Relaxed structures: amorphous Ge9Si9S46.7Te35.3

A learned potential made each cell by melting and quenching, and set its density. DFT then relaxed only the atoms.

A cell of the glass (Ge7S37Si7Te28), relaxed in r2SCAN-D3:
79
Lattice="13.6284 0 0 0 13.6284 0 0 0 13.6284" pbc="T T T"
Si 3.615 11.678 0.094
Te 6.14 2.504 0.215
S 5.662 11.071 0.303
Ge 5.456 5.994 0.517
S 6.723 7.816 0.61
S 2.145 10.356 0.7
S 3.305 6.504 0.897
Si 12.547 12.31 1.232
S 3.687 13.55 1.162
Si 1.799 0.831 1.424
S 8.672 10.079 1.57
S 6.074 4.297 1.828
S 10.61 13.061 1.752
S 12.276 10.299 1.927
Te 11.051 6.996 2.202
Te 3.16 8.452 2.312
Si 10.339 11.062 2.445
S 0.344 13.311 2.483
S 2.307 2.468 2.719
Te 11.974 3.208 2.663
S 10.216 4.86 2.893
Si 8.1 9.759 3.6
S 6.163 10.522 4.093
S 7.859 7.727 4.208
S 3.178 1.407 4.279
S 9.759 10.827 4.488
Te 3.913 7.065 4.864
Te 13.181 7.745 5.087
Ge 5.97 8.529 5.166
Te 12.567 3.008 5.319
S 1.023 4.322 5.334
Te 6.39 3.847 5.677
Te 1.612 9.403 5.781
Te 13.339 11.516 5.924
Te 9.152 3.5 5.97
Te 2.975 3.097 6.086
Te 5.762 12.933 6.543
Te 1.349 13.562 6.574
S 11.055 0.054 6.897
S 12.209 7.267 7.277
Te 9.909 7.958 7.302
S 6.233 8.939 7.386
Te 4.549 10.652 7.515
Te 8.968 1.293 7.681
Te 5.914 4.848 8.187
Te 9.794 10.53 8.235
Te 1.365 5.445 8.3
Te 4.733 0.757 8.639
S 12.071 2.991 8.736
Ge 11.922 0.795 8.809
Te 0.806 0.078 9.424
Te 6.7 2.54 9.486
Te 13.142 10.55 9.558
Te 0.803 3.098 9.833
S 2.114 6.824 10.141
S 12.111 7.022 10.461
S 10.583 13.621 10.473
Ge 8.751 10.101 10.608
S 7.089 11.625 10.688
S 3.246 2.774 10.769
S 8.303 7.916 10.787
Si 0.401 7.557 11.22
S 4.823 8.939 11.216
Ge 11.662 11.866 11.327
Te 9.649 3.69 11.429
S 0.764 9.66 11.439
S 3.695 12.091 11.575
Si 5.43 10.889 11.826
S 5.802 5.559 11.937
Ge 6.464 7.692 12.025
S 10.225 10.496 12.283
S 11.793 3.968 12.504
Ge 11.887 6.198 12.549
S 13.18 12.567 12.849
Te 2.543 3.561 12.874
S 0.293 6.798 13.228
S 0.887 1.864 13.439
Te 8.736 1.985 13.394
S 10.163 7.101 13.611

A cell of the glass (Ge7S37Si7Te28), relaxed in r2SCAN-D3:
79
Lattice="13.6284 0 0 0 13.6284 0 0 0 13.6284" pbc="T T T"
Te 2.288 13.047 0.145
Te 13.382 1.824 0.174
S 4.994 6.61 0.342
S 10.671 9.671 0.622
Te 4.256 1.782 0.974
Te 0.588 9.335 1.324
Te 7.81 12.097 1.356
Te 12.062 5.371 1.534
S 3.888 11.926 1.492
S 6.07 3.394 1.627
Te 11.156 0.941 1.86
Te 9.696 4.033 2.054
S 12.17 12.284 2.167
Te 2.355 5.359 2.367
Te 9.375 8.085 2.396
Te 3.055 9.683 2.396
Te 7.106 9.779 2.542
Te 0.234 3.678 2.903
S 1.169 0.333 3.44
Te 8.719 13.623 3.412
S 2.547 7.24 4.035
Si 13.213 12.627 3.96
Te 12.402 7.177 4.32
S 8.396 6.886 4.405
Te 4.943 6.994 4.535
S 0.282 10.768 4.793
Te 7.512 3.268 5.079
S 5.793 12.495 5.083
Ge 10.231 6.138 5.436
Te 2.412 0.635 5.53
S 12.027 13.261 5.624
Te 10.142 3.518 5.73
Te 3.589 11.815 5.85
S 10.803 10.105 6.422
Si 12.555 11.327 6.358
S 0.846 3.646 6.713
S 6.525 4.599 6.831
Te 0.039 7.632 6.771
Te 7.524 9.44 6.881
Ge 6.98 11.975 6.898
Te 5.027 8.336 6.981
S 8.866 13.196 7.036
S 10.05 6.873 7.58
Si 11.473 8.443 7.623
Te 4.803 3.061 7.744
Te 2.69 4.826 7.757
S 13.591 11.622 8.21
S 12.165 1.376 8.589
Ge 0.531 2.398 8.557
Te 2.574 0.749 8.758
Si 8.095 0.064 8.95
S 6.205 12.675 8.899
S 7.9 2.146 9.362
S 1.428 8.556 9.486
Si 13.461 10.001 9.586
S 11.559 9.036 9.671
S 0.231 3.521 10.464
S 9.511 13.209 10.512
Si 12.292 2.051 10.617
Te 6.742 7.974 10.568
S 3.731 1.113 10.911
Si 9.051 1.588 11.084
S 3.363 6.154 11.056
S 10.563 3.061 11.351
S 0.211 10.843 11.512
S 5.976 3.914 11.585
Ge 1.585 9.097 11.662
S 3.704 12.888 11.698
S 12.805 0.419 11.854
Te 7.869 10.007 11.946
Ge 4.634 7.726 12.047
S 3.672 9.718 12.164
Ge 4.328 4.911 12.653
S 7.958 1.321 12.901
S 9.648 8.577 12.932
S 0.888 7.666 13.208
Ge 7.198 3.367 13.362
S 2.843 3.524 13.592
S 8.746 4.934 13.606

A cell of the glass (Ge7S37Si7Te28), relaxed in r2SCAN-D3:
79
Lattice="13.6284 0 0 0 13.6284 0 0 0 13.6284" pbc="T T T"
Te 9.824 0.116 0.139
Te 6.555 11.578 0.109
Te 5.317 1.204 0.625
S 6.6 5.182 1.193
S 1.504 7.762 1.251
S 11.723 12.588 1.324
S 9.737 3.908 1.442
S 8.109 12.726 1.533
Te 2.754 11.552 1.796
S 3.065 4.542 1.909
S 12.705 2.321 2.015
S 11.64 6.907 1.953
Te 2.76 0.69 2.185
Si 8.144 4.727 2.59
Ge 5.012 5.229 2.746
Si 2.448 6.451 2.672
Si 11.998 0.448 2.798
Ge 13.532 7.686 2.795
Si 10.939 3.017 2.976
S 4.31 7.233 3.375
S 8.555 6.578 3.57
S 13.264 9.711 3.629
S 10.221 1.154 3.764
S 7.401 3.169 3.856
Ge 10.738 6.318 3.896
S 6.822 10.162 3.996
S 0.918 6.246 4.134
S 10.073 10.224 4.07
S 13.378 13.104 4.135
Te 2.951 10.651 4.345
S 5.805 13.338 4.412
S 5.864 4.321 4.621
S 11.246 4.28 4.637
Te 3.77 0.949 4.809
Si 5.295 11.329 4.959
Si 11.746 9.407 5.124
S 1.07 2.614 5.261
Si 8.432 10.339 5.411
S 11.481 7.378 5.716
Te 0.084 0.613 6.239
S 3.027 5.154 6.64
S 8.363 12.144 6.552
S 1.707 8.612 6.806
S 12.204 10.542 6.872
S 8.188 8.918 6.999
S 5.013 10.853 7.023
Te 8.289 5.304 7.079
Ge 1.408 3.762 7.204
Te 10.591 1.684 7.316
Ge 7.126 10.75 7.828
S 13.179 4.719 7.864
Ge 2.701 7.042 7.894
Te 4.574 2.23 8.041
Te 8.112 2.775 8.05
Te 13.241 9.034 8.508
S 4.802 7.49 8.585
S 2.133 2.287 8.734
Te 12.442 2.676 9.246
Te 9.894 6.287 9.182
Te 5.383 13.514 9.288
Te 11.099 12.667 9.841
S 1.818 6.645 9.939
S 7.093 11.078 9.959
S 11.251 9.012 10.218
Te 1.548 12.482 10.233
Te 7.817 0.49 10.54
Ge 3.863 7.309 10.599
Te 10.285 4.172 10.687
Te 7.353 8.369 11.007
S 11.566 0.921 11.198
S 6.822 5.927 11.177
Te 1.309 10.292 11.833
Te 11.503 10.758 11.808
S 4.905 5.721 11.86
Te 3.961 9.406 12.123
Te 1.348 0.8 12.189
Te 3.656 2.233 12.258
Te 7.501 2.312 12.51
Te 8.131 9.245 13.49

A cell of the glass (Ge7S37Si7Te28), relaxed in r2SCAN-D3:
79
Lattice="13.6284 0 0 0 13.6284 0 0 0 13.6284" pbc="T T T"
S 13.133 2.539 0.329
Te 8.047 2.793 0.333
S 0.117 7.113 0.435
Te 11.696 0.464 0.711
Te 5.659 6.333 0.81
Te 7.696 8.874 0.893
S 5.384 13.365 0.98
S 13.452 9.053 1.123
Te 2.269 13.274 1.107
Ge 3.619 7.894 1.21
S 10.393 11.613 1.295
Te 7.833 12.188 1.302
S 4.31 10.041 1.419
Te 9.807 7.597 2.012
S 0.246 12.03 2.079
Te 7.924 1.506 2.765
Te 11.613 3.292 2.992
S 2.535 7.479 3.137
Ge 0.896 9.003 3.13
Te 11.166 10.765 3.376
S 3.682 1.625 3.464
Te 1.929 3.289 3.456
S 1.43 11.163 3.536
Te 7.504 11.204 3.902
Te 12.523 6.097 4.024
S 5.267 4.611 4.165
S 8.762 7.471 4.213
Te 9.255 3.492 4.318
Te 13.471 1.735 4.438
S 11.131 12.737 4.72
S 13.116 8.488 4.753
S 5.301 8.067 5.115
Ge 4.655 2.673 5.174
Te 8.745 13.074 5.383
Si 5.024 6.023 5.698
Te 10.355 6.296 5.661
S 6.469 1.798 6.193
S 2.323 9.519 6.297
S 3.031 5.888 6.473
S 3.383 2.526 7.015
Si 6.112 7.986 7.098
S 7.637 9.45 7.097
S 6.601 5.902 7.165
Si 2.899 7.787 7.42
Te 11.003 2.003 7.557
S 12.413 10.227 7.551
Si 5.069 1.44 7.766
Ge 0.867 9.661 8.004
Te 12.266 4.376 8.121
S 4.795 12.976 8.105
Te 13.182 0.476 8.214
S 4.62 8.331 8.575
S 1.211 7.566 8.72
Si 8.567 9.201 8.99
S 9.899 7.546 9.089
S 9.486 11.095 9.286
S 1.768 11.122 9.453
Ge 11.683 10.729 9.634
S 5.654 2.027 9.729
Si 5.214 13.59 10.103
S 7.205 8.601 10.534
Te 12.422 13.034 10.598
S 2.913 9.987 10.682
Te 12.336 3.672 10.819
Si 8.991 7.51 11.038
S 12.263 9.137 11.046
S 6.719 12.49 11.136
Te 2.844 5.886 11.335
S 3.571 13.305 11.438
S 8.732 5.576 11.846
Te 11.179 5.622 12.268
S 1.759 9.862 12.401
Te 9.629 0.934 12.628
Te 10.293 9.127 12.554
Ge 5.124 12.334 12.726
Te 1.425 1.571 12.915
Ge 2.017 7.693 12.968
S 5.131 10.102 13.132
Te 3.758 4.429 13.476

A cell of the glass (Ge7S37Si7Te28), relaxed in r2SCAN-D3:
79
Lattice="13.6284 0 0 0 13.6284 0 0 0 13.6284" pbc="T T T"
S 1.447 13.347 0.091
S 10.786 4.424 0.177
Te 2.841 6.385 0.391
S 4.782 0.84 0.524
Ge 13.231 8.95 0.677
S 12.138 10.891 0.736
Te 3.654 12.351 0.694
Te 6.644 5.626 0.898
S 2.763 4.09 1.08
Si 11.399 2.718 1.317
S 6.865 3.319 1.663
S 9.94 1.674 2.444
S 12.936 3.537 2.575
Te 6.05 11.398 2.675
Te 13.271 7.652 2.869
Te 8.764 11.122 2.879
Ge 8.612 3.363 3.077
S 12.932 0.055 3.2
S 9.609 5.369 3.188
Ge 2.79 3.94 3.314
Te 7.556 6.646 3.27
S 2.222 1.786 3.477
S 2.17 10.63 3.6
Si 0.102 1.957 3.786
S 4.273 7.719 3.977
S 4.78 4.349 4.262
Si 0.474 9.536 4.308
Te 5.423 13.605 4.339
S 1.696 5.369 4.649
S 12.316 10.663 4.643
Te 8.647 9.347 4.967
Si 3.7 5.971 5.11
Ge 3.191 9.307 5.125
Si 12.925 12.641 5.072
S 7.969 2.959 5.178
Te 7.807 0.575 5.517
S 13.364 2.658 5.777
S 1.161 13.029 6.035
S 1.292 8.678 6.099
S 4.682 10.237 6.516
S 11.62 13.448 6.558
Te 11.506 7.025 6.714
Si 13.479 0.856 6.925
S 3.889 6.34 7.207
Te 8.272 10.895 7.21
Te 6.187 7.203 7.356
Te 4.042 0.181 7.655
Te 13.301 5.691 8.202
Te 5.508 2.428 8.411
S 3.687 10.211 8.368
Te 7.59 5.16 8.461
S 10.08 7.854 8.532
Te 10.532 10.23 8.664
S 0.243 1.434 8.9
S 0.446 7.745 9.346
Ge 2.135 0.278 9.447
Te 9.234 13.491 9.499
Te 1.306 11.43 9.745
Te 3.389 3.508 9.795
Te 5.451 11.326 9.833
S 11.152 3.341 10.386
Te 8.905 2.398 10.467
S 1.837 7.048 10.638
S 2.876 1.583 11.134
S 13.001 11.862 11.127
Te 7.531 5.506 11.251
Te 4.901 8.952 11.283
Te 8.185 11.859 11.61
Te 8.885 7.849 11.717
S 0.302 4.139 11.969
Si 11.949 3.394 12.346
S 5.955 0.878 12.485
Ge 0.708 6.294 12.469
S 12.449 7.437 12.828
S 7.753 0.053 13.119
Ge 0.284 11.572 13.131
Te 6.804 8.991 13.208
S 12.099 1.494 13.342
S 1.54 9.728 13.464

A cell of the glass (Ge7S37Si8Te28), relaxed in r2SCAN-D3:
80
Lattice="13.675 0 0 0 13.675 0 0 0 13.675" pbc="T T T"
Te 2.643 2.129 0.017
Si 12.074 13.495 0.01
S 8.462 9.84 0.48
S 10.201 12.775 0.781
Te 5.436 7.867 0.973
S 11.759 9.308 1.234
S 12.495 1.417 1.349
Te 3.1 4.509 1.269
S 3.919 12.782 1.348
Te 7.041 5.505 1.458
S 2.831 0.695 1.992
S 11.115 5.602 2.039
Te 6.335 13.014 1.975
Te 13.317 6.695 2.185
Te 6.076 3.015 2.427
Te 2.292 8.739 3.137
Te 12.028 10.877 3.064
Te 1.112 4.612 3.201
Te 5.769 10.856 3.675
Te 8.516 2.823 3.879
Te 9.375 8.217 3.906
Te 8.567 13.6 4.258
Ge 0.16 9.556 4.44
Te 7.514 6.361 4.468
S 10.921 13.633 4.789
Te 8.172 10.499 4.968
Te 11.684 3.987 5.127
Te 3.173 7.214 5.241
Te 5.671 2.965 5.261
S 3.209 3.252 5.525
S 12.969 7.992 5.83
S 3.399 13.398 6.042
S 0.426 1.265 6.07
S 0.812 10.9 6.125
Te 5.031 8.873 6.44
Si 2.487 1.562 6.586
S 10.617 5.4 6.762
Te 5.579 0.138 6.959
Ge 13.129 3.029 7.026
Te 11.283 12.447 6.965
Si 0.037 9.302 7.318
Te 7.272 7.02 7.46
S 0.779 4.73 7.607
S 8.3 2.624 7.664
Te 9.182 8.711 8.016
Te 8.88 12.349 8.157
Ge 10.082 3.834 8.254
S 4.026 5.187 8.42
S 1.477 8.384 8.627
S 2.614 1.841 8.708
S 11.803 2.485 8.743
Te 3.7 10.65 8.684
Si 2.337 3.938 8.823
S 12.37 10.032 8.824
S 5.356 12.281 8.997
Te 8.353 1.071 9.505
S 9.252 5.054 9.913
Ge 0.589 9.869 10.088
S 1.758 11.68 10.205
Te 11.069 6.575 10.384
Si 3.853 5.577 10.526
S 2.152 4.334 10.922
S 3.483 7.563 11.144
S 7.034 8.537 11.085
S 5.678 5.136 11.543
S 10.893 10.794 11.653
S 11.869 0.913 11.861
S 7.769 12.081 11.852
S 0.175 8.805 12.022
Ge 5.486 7.307 12.116
Ge 6.853 10.166 12.619
S 10.45 6.858 12.685
S 12.927 4.25 12.951
Ge 12.56 10.291 13.052
Si 9.396 11.384 13.051
Si 11.796 2.485 13.294
S 4.826 10.175 13.408
S 9.846 3.345 13.464
S 0.026 12.125 13.588
Si 11.087 5.079 13.657
